Relaxed structures: amorphous Si54La40B6 oxide

A learned potential made each cell by melting and quenching, and DFT then relaxed it at 0 K.

A cell of the glass, with its volume free (B2La14O62Si19), relaxed in r2SCAN+rVV10:
97
Lattice="11.1407 0 0 0 11.1407 0 0 0 11.1407" pbc="T T T"
La 7.71 2.931 0.355
Si 10.745 9.445 0.497
O 4.978 7.945 0.72
La 2.711 8.728 0.717
La 0.633 1.798 1.017
O 6.179 4.945 1.006
Si 6.505 8.349 0.958
Si 3.622 1.154 1.072
O 4.606 2.425 1.182
O 4.653 10.989 1.171
Si 6.255 0.115 1.273
O 2.157 6.383 1.437
O 0.675 10.396 1.393
O 9.833 8.753 1.668
O 1.566 3.926 1.827
O 6.818 9.777 1.758
La 3.974 4.433 1.945
O 9.572 2.396 1.991
O 10.798 5.665 1.98
O 7.157 7.318 2.081
O 8.348 4.979 2.225
Si 6.909 5.712 2.183
O 2.56 1.014 2.31
O 6.724 1.209 2.428
Si 1.231 5.434 2.412
Si 9.657 5.434 3.08
O 2.993 8.805 3.072
La 8.662 8.821 3.446
Si 9.766 2.544 3.551
O 6.087 5.531 3.577
La 1.549 10.646 3.883
Si 7.004 1.379 4.013
O 0.093 1.894 3.95
O 9.899 4.108 4.049
O 1.466 5.61 4.002
O 3.588 3.343 4.115
O 9.439 6.646 4.091
O 8.493 1.861 4.28
Si 3.582 8.383 4.517
O 4.205 0.619 4.662
O 4.234 6.874 4.735
O 4.965 9.243 4.732
O 6.78 11.052 4.673
O 6.012 2.419 4.774
O 10.417 10.003 4.812
Si 4.337 2.249 4.984
Si 5.747 6.203 5.051
Si 5.299 10.691 5.287
O 6.947 7.219 5.494
O 2.389 8.833 5.51
Si 0.532 2.054 5.585
O 1.549 0.867 5.881
O 8.484 9.259 5.913
La 2.876 4.943 6.003
B 9.712 9.933 5.955
O 1.012 3.486 6.116
O 5.403 5.039 6.067
O 10.153 1.856 6.178
La 10.506 5.468 6.212
O 4.084 2.543 6.548
Si 7.929 7.879 6.695
O 5.361 10.843 6.89
O 9.288 7.129 7.048
O 8.436 4.397 7.094
O 10.073 10.521 7.177
La 6.365 3.228 7.445
O 1.239 6.372 7.35
Si 9.779 0.99 7.482
O 4.217 8.481 7.575
La 1.81 8.549 7.839
O 8.284 1.177 7.999
O 7.096 8.316 7.967
Si 4.539 10.003 8.071
O 3.059 10.659 8.271
B 8.781 4.202 8.389
O 2.938 4.371 8.394
O 10.968 1.517 8.513
La 2.633 1.786 8.491
O 10.198 4.192 8.652
O 5.476 5.121 8.773
O 4.765 2.701 9.256
O 7.894 3.878 9.351
Si 4.259 4.247 9.374
La 5.362 7.362 9.393
O 5.418 9.973 9.406
La 7.871 10.217 9.413
Si 10.741 2.858 9.458
O 2.898 7.504 9.735
O 1.065 3.184 10.02
La 1.566 5.695 10.097
O 9.839 10.31 10.613
O 9.805 2.434 10.66
O 7.291 8.271 10.722
O 3.677 4.829 10.763
O 0.577 8.389 10.819
O 2.688 1.091 10.884
O 7.009 0.666 11.116

A cell of the glass, with its volume free (B2La14O62Si19), relaxed in r2SCAN+rVV10:
97
Lattice="11.1284 0 0 0 11.1284 0 0 0 11.1284" pbc="T T T"
O 8.055 4.27 0.16
O 5.756 5.503 0.287
La 3.364 5.354 0.437
O 3.527 7.721 0.64
O 2.273 0.916 0.951
Si 3.533 1.965 1.015
O 7.882 6.799 0.951
Si 7.147 5.298 1.076
O 10.928 6.615 1.079
La 6.456 10.895 1.237
O 4.89 1.465 1.68
O 2.911 3.338 1.658
O 8.487 9.254 1.688
La 2.262 9.791 1.817
Si 8.072 7.788 2.207
O 7.269 4.829 2.586
Si 10.798 6.657 2.708
O 4.547 9.983 2.678
O 0.12 10.818 2.684
O 8.215 1.001 2.941
O 10.969 2.338 3.038
O 2.706 5.825 3.081
O 9.351 7.336 3.136
O 0.734 7.811 3.204
O 6.868 7.953 3.277
O 10.831 5.21 3.382
La 8.823 3.455 3.607
La 1.606 3.821 3.611
Si 0.342 0.937 3.687
B 7.181 1.034 3.837
O 1.977 1.299 4.002
La 9.346 9.941 4.032
O 6.527 10.926 3.962
O 2.249 9.715 4.14
Si 4.998 10.3 4.175
O 4.855 6.613 4.274
Si 3.296 6.32 4.475
O 6.893 2.105 4.584
Si 6.02 7.64 4.624
Si 1.334 8.511 4.605
O 10.671 0.562 5.067
O 5.297 9.009 5.131
O 4.196 0.19 5.157
Si 3.029 1.266 5.255
O 3.762 2.738 5.304
O 2.377 7.418 5.275
O 0.081 8.921 5.514
O 3.197 5.178 5.652
O 8.743 3.748 5.84
O 6.912 7.056 5.832
O 0.794 3.497 5.907
O 8.281 9.342 6.021
Si 3.888 3.934 6.452
O 2.066 1.224 6.59
La 6.936 2.565 6.845
Si 7.951 7.96 6.76
O 9.252 6.952 6.856
O 5.341 4.333 6.971
Si 1.48 2.708 7.138
La 0.211 10.641 7.273
La 10.14 4.581 7.356
O 0.339 6.609 7.372
B 10.423 7.469 7.467
O 2.801 3.557 7.609
O 7.852 0.706 8.061
O 4.974 1.499 8.067
La 2.496 6.829 8.168
O 7.256 8.058 8.223
O 10.316 8.636 8.169
O 0.378 2.617 8.298
O 1.943 9.126 8.341
O 8.241 3.924 8.631
La 6.025 10.104 8.691
La 6.03 5.884 8.979
O 4.556 7.983 9.134
O 1.689 0.385 9.204
O 10.218 0.178 9.321
O 3.98 5.436 9.298
Si 8.652 0.493 9.444
Si 5.061 1.907 9.624
Si 1.975 10.016 9.704
O 6.204 3.118 9.768
O 9.972 6.288 9.831
Si 7.815 3.281 10.047
O 1.473 6.172 10.209
O 8.017 10.337 10.2
O 5.747 0.619 10.318
O 8.582 1.874 10.388
O 3.453 9.929 10.438
O 3.785 2.424 10.522
La 9.775 8.616 10.461
La 0.516 1.818 10.614
Si 4.356 8.539 10.673
Si 0.014 5.692 10.779
O 0.878 9.518 10.827
O 5.827 9.056 11.044
O 0.1 4.104 11.064

A cell of the glass, with its volume free (B2La14O62Si19), relaxed in r2SCAN+rVV10:
97
Lattice="10.9323 0 0 0 10.9323 0 0 0 10.9323" pbc="T T T"
O 3.864 0.92 0.034
O 1.51 9.829 0.096
B 0.168 10.108 0.347
O 5.475 2.979 0.441
O 2.185 7.481 0.44
B 2.365 8.825 0.415
Si 4.731 10.504 0.375
O 5.934 7.368 0.462
O 3.703 9.254 0.724
O 7.965 9.976 0.66
O 2.925 3.311 0.787
O 9.235 5.473 0.843
La 8.323 7.655 0.891
O 7.615 1.611 1.15
O 10.507 9.445 1.413
O 0.145 2.822 1.545
La 0.652 5.062 1.454
O 5.719 10.79 1.632
Si 7.352 0.065 1.714
La 4.36 7.126 1.984
O 1.327 0.527 2.15
O 10.781 7.092 2.381
O 5.779 5.06 2.516
Si 0.606 1.865 2.739
Si 0.2 8.62 2.686
La 4.24 3.203 2.937
O 1.808 9.027 2.896
O 7.653 6.988 3.125
O 2.611 5.334 3.178
Si 2.214 10.589 3.223
O 7.81 0.082 3.256
O 3.706 0.16 3.257
La 8.301 2.7 3.468
Si 6.778 5.712 3.623
O 10.307 1.472 3.684
O 6.024 2.25 3.731
O 1.868 2.443 3.745
O 5.363 8.594 3.69
O 0.051 4.805 3.766
O 10.341 8.979 4.039
O 7.897 4.795 4.34
Si 1.469 5.309 4.329
La 5.716 0.052 4.555
O 1.594 0.071 4.722
O 5.614 6.16 4.752
La 9.507 6.773 4.876
O 1.125 6.799 4.988
O 3.474 7.655 5.034
Si 5.081 7.682 4.974
Si 2.123 1.566 5.179
La 9.782 10.736 5.414
O 1.897 4.413 5.639
O 8.172 8.833 5.689
O 3.597 1.761 5.763
O 8.607 1.961 5.761
Si 2.178 7.573 5.993
O 0.923 2.053 6.189
O 5.667 8.176 6.397
O 1.703 9.055 6.436
O 10.195 4.02 6.541
Si 0.833 3.62 6.627
O 6.168 0.136 6.768
O 7.792 6.548 6.758
Si 7.274 8.155 6.821
Si 9.001 2.904 7.01
O 2.56 6.608 7.211
O 7.763 3.905 7.389
O 10.447 7.192 7.382
La 3.915 4.558 7.674
O 9.838 9.885 7.662
Si 7.495 5.413 7.919
Si 1.994 9.647 7.973
O 1.484 3.868 8.072
O 1.824 0.3 8.179
La 4.607 0.576 8.157
O 9.598 2.022 8.242
O 5.939 5.608 8.272
Si 10.293 8.482 8.35
O 3.516 9.277 8.347
O 7.199 8.576 8.36
O 0.97 8.691 8.82
La 1.236 6.234 9.115
O 3.854 2.745 9.175
O 8.457 5.683 9.216
La 5.042 7.7 9.281
La 8.175 10.59 9.272
O 6.658 1.515 9.532
O 3.406 5.749 9.461
La 0.623 1.909 9.566
O 9.564 8.284 9.78
O 10.657 4.326 10.038
O 5.533 10.057 9.991
Si 9.106 4.71 10.363
O 10.46 0.106 10.527
O 8.03 3.532 10.532
Si 6.924 2.419 10.81
Si 3.98 2.572 10.77

A cell of the glass, with its volume free (B2La14O62Si19), relaxed in r2SCAN+rVV10:
97
Lattice="11.2359 0 0 0 11.2359 0 0 0 11.2359" pbc="T T T"
O 8.821 0.79 0.093
O 2.031 9.636 0.377
O 0.872 5.139 0.53
O 4.641 9.927 0.617
Si 3.21 10.732 0.618
Si 9.946 10.986 0.597
La 4.504 7.502 0.657
O 6.932 8.119 0.657
O 9.11 9.579 0.809
O 9.814 3.794 0.861
O 7.081 3.27 1.201
O 9.209 6.886 1.254
Si 0.105 3.951 1.371
Si 8.365 8.246 1.409
O 0.945 2.612 1.469
La 3.113 2.745 1.792
O 10.856 0.058 1.892
O 6.697 0.66 1.928
O 3.197 0.314 1.991
La 0.399 7.023 2.125
O 2.842 7.167 2.239
Si 6.665 2.237 2.379
La 8.619 4.745 2.71
O 11.131 4.703 2.835
O 5.399 8.245 2.938
O 5.14 2.407 2.984
O 8.156 8.715 2.954
O 3.369 4.733 3.149
La 5.192 10.617 3.194
Si 11.024 11.051 3.51
Si 3.025 6.264 3.597
O 10.706 9.406 3.6
O 7.561 2.71 3.677
O 6.704 5.937 3.89
O 9.81 7.013 4.046
Si 9.374 8.57 4.036
O 1.292 11.217 4.118
O 2.409 2.41 4.249
Si 5.774 7.271 4.164
O 9.999 0.695 4.341
O 1.578 6.367 4.296
O 4.302 6.63 4.584
O 3.857 0.185 4.939
Si 2.4 0.914 4.877
La 4.979 3.963 4.857
O 9.412 4.348 4.986
O 6.631 10.417 5.046
La 0.847 4.252 5.121
O 6.499 8.005 5.447
O 8.696 8.995 5.426
La 8.853 2.149 5.603
B 7.268 9.318 5.687
La 8.379 6.203 5.914
O 3.148 4.528 6.263
O 2.038 1.109 6.479
O 5.707 2.364 6.615
O 6.725 4.696 6.602
O 10.877 2.86 6.698
La 5.279 11.135 6.948
O 7.296 9.631 7.149
O 3.386 6.972 7.442
Si 6.587 3.375 7.546
Si 2.768 5.461 7.537
B 2.451 1.689 7.629
O 1.144 5.465 7.639
O 7.968 2.624 7.91
O 8.666 7.414 7.91
O 4.109 9.515 7.931
Si 8.462 9.016 8.132
O 9.879 9.786 8.112
O 3.682 1.4 8.189
Si 0.056 2.381 8.179
O 11.001 0.78 8.273
O 1.683 2.526 8.357
Si 3.949 8.047 8.529
O 3.443 4.861 8.928
O 1.148 9.67 8.949
Si 11.018 10.566 8.948
O 5.988 3.941 8.998
O 5.266 7.535 9.311
O 10.66 3.19 9.398
O 5.691 0.833 9.61
O 7.827 9.146 9.599
Si 4.205 1.424 9.744
O 8.862 5.184 9.73
La 11.112 5.572 9.662
O 2.891 7.988 9.847
Si 4.646 4.357 9.868
La 7.315 6.724 9.874
Si 1.521 8.786 10.284
La 8.445 2.976 10.357
O 4.142 2.894 10.486
O 3.163 0.561 10.621
O 10.878 10.718 10.551
O 0.429 7.736 10.8
O 5.083 5.344 11.046
La 6.86 10.62 11.057

A cell of the glass, with its volume free (B2La14O62Si19), relaxed in r2SCAN+rVV10:
97
Lattice="11.1586 0 0 0 11.1586 0 0 0 11.1586" pbc="T T T"
Si 5.989 1.274 0.167
O 7.169 5.069 0.462
Si 8.748 5.444 0.504
La 10.184 9.013 0.566
Si 5.203 9.352 0.813
O 5.785 10.872 0.76
La 2.838 3.413 1.154
O 2.024 0.851 1.27
O 6.921 1.906 1.296
Si 1.132 6.632 1.317
O 3.672 9.494 1.362
O 1.257 5.058 1.461
O 6.056 8.512 1.93
O 4.666 4.918 2.042
O 9.216 4.965 1.956
O 2.504 7.283 2.049
O 10.574 10.857 1.984
O 11.079 7.383 2.142
Si 0.946 0.125 2.279
O 8.254 9.332 2.39
B 7.402 8.238 2.455
Si 2.811 8.808 2.532
La 6.942 4.003 2.615
O 1.569 9.796 2.779
O 7.655 7.008 2.909
La 6.855 0.265 3.066
O 8.541 2.209 3.42
O 0.829 1.018 3.593
O 2.514 3.432 3.626
O 5.526 2.054 3.736
La 9.884 6.254 3.798
O 3.651 8.458 3.897
O 4.438 10.714 3.886
O 10.854 3.664 3.957
La 3.767 5.741 4.112
B 4.5 9.477 4.398
La 10.198 10.447 4.438
Si 9.418 3.067 4.457
Si 1.221 3.925 4.538
O 1.39 5.532 4.672
O 5.749 4.341 4.833
O 8.593 4.443 4.826
La 2.765 1.171 4.898
O 9.201 8.287 5.017
O 8.002 0.037 5.157
Si 5.577 2.763 5.179
O 5.379 9.086 5.339
O 0.962 10.554 5.669
O 9.573 2.043 5.784
O 1.329 3.01 5.868
O 6.96 2.415 6.036
O 4.382 2.361 6.142
Si 8.133 1.293 6.154
O 4.819 6.244 6.232
Si 8.678 8.286 6.554
La 7.149 5.079 6.855
Si 5.695 9.382 6.918
O 7.166 8.669 6.994
O 9.571 9.548 7.125
O 8.958 6.817 7.197
Si 1.383 10.626 7.221
O 2.372 0.763 7.319
O 5.483 10.882 7.37
O 8.191 0.824 7.674
Si 4.641 6.786 7.722
O 4.672 8.42 7.794
O 1.886 9.235 7.777
O 9.816 4.088 8.014
La 0.726 2.687 8.072
O 0.067 11.143 8.154
O 3.201 3.588 8.295
O 3.198 6.41 8.449
La 4.378 1.495 8.495
O 5.795 6.123 8.648
Si 10.148 9.979 8.575
O 7.322 3.737 8.746
O 1.139 4.897 9.012
Si 2.755 4.913 9.07
La 10.51 6.321 9.085
Si 8.84 3.597 9.211
Si 8.255 0.841 9.268
O 10.622 8.658 9.317
O 9.044 10.616 9.645
O 9.221 2.069 9.695
La 2.643 8.748 9.791
O 6.776 0.952 9.901
O 3.281 11.031 10.039
O 1.605 1.912 10.157
O 9.4 4.517 10.455
O 3.365 4.958 10.574
O 5.046 8.469 10.651
Si 1.946 0.463 10.771
O 0.967 10.323 10.84
O 4.675 2.105 10.981
O 1.038 7.261 10.974
La 5.305 6.113 11.072
O 9.114 6.919 11.102

A cell of the glass, with its volume free (B2La14O62Si19), relaxed in r2SCAN+rVV10:
97
Lattice="10.9844 0 0 0 10.9844 0 0 0 10.9844" pbc="T T T"
O 6.518 2.534 0.042
O 0.065 4.743 0.006
La 9.029 3.493 0.101
O 7.107 4.988 0.129
Si 4.175 0.667 0.467
O 4.704 6.698 0.469
O 3.427 10.221 0.541
Si 8.709 7.245 0.744
Si 7.442 10.957 0.938
O 5.786 0.228 0.973
O 7.186 7.425 1.307
O 9.602 8.504 1.347
O 8.37 1.202 1.433
O 4.903 4.28 1.378
O 9.294 5.919 1.504
La 5.15 8.68 1.502
O 3.606 1.604 1.725
Si 4.223 5.805 1.728
O 1.539 3.309 1.894
O 2.663 5.944 1.951
O 7.536 9.878 2.179
La 0.579 5.362 2.365
O 8.255 3.42 2.496
Si 2.538 2.406 2.695
Si 8.957 9.148 2.683
La 5.809 2.278 2.839
Si 8.716 1.909 2.912
O 10.301 1.883 3.028
La 7.382 5.652 3.033
O 5.023 6.486 3.01
O 9.9 10.079 3.558
O 1.682 1.469 3.747
O 0.231 7.511 3.748
O 8.52 7.879 3.699
O 3.52 9.286 3.673
O 3.49 3.279 3.775
O 4.791 0.744 3.967
O 7.788 1.221 4.003
Si 0.246 2.081 4.348
O 6.404 3.798 4.362
O 0.076 3.732 4.637
O 9.53 5.695 4.608
Si 9.842 7.336 4.59
La 1.077 9.621 4.576
Si 4.367 10.356 4.588
O 2.495 5.411 4.946
O 5.673 9.531 5.115
Si 3.105 3.893 5.264
O 6.395 6.072 5.444
O 10.859 1.023 5.507
B 10.33 4.754 5.489
La 4.594 7.481 5.451
Si 6.05 4.527 5.725
O 3.229 10.635 5.795
O 2.019 7.804 5.941
O 9.874 8.328 5.867
La 8.067 10.595 5.875
O 4.478 4.285 6.096
Si 1.727 6.234 6.156
O 2.203 3.065 6.274
O 0.216 5.688 6.263
O 9.487 4.053 6.421
O 8.278 1.452 7.006
O 6.849 3.957 7.025
Si 3.413 0.305 7.301
O 4.462 1.53 7.333
Si 8.339 4.524 7.505
O 2.55 5.803 7.529
O 5.639 7.991 7.563
La 10.52 2.007 7.663
O 8.229 6.084 7.763
O 6.509 10.514 7.834
O 1.972 0.573 8.006
O 9.3 10.115 8.13
La 9.816 7.761 8.212
O 3.986 10.009 8.186
Si 5.511 9.381 8.411
La 6.652 1.749 8.528
La 3.178 3.183 8.516
O 8.631 3.611 8.798
Si 2.306 6.517 9.021
O 0.93 7.37 8.997
O 0.881 3.343 9.215
O 3.423 7.573 9.369
O 5.097 4.293 9.557
La 6.221 6.689 9.553
O 9.587 1.312 9.716
La 2.045 9.574 9.69
Si 9.479 10.677 9.668
O 2.179 5.168 9.955
O 5.739 8.996 9.977
O 4.102 1.45 10.083
B 0.981 4.399 10.081
O 8.636 7.27 10.134
O 10.8 9.9 10.167
O 8.049 10.442 10.532
Si 5.836 3.991 10.968
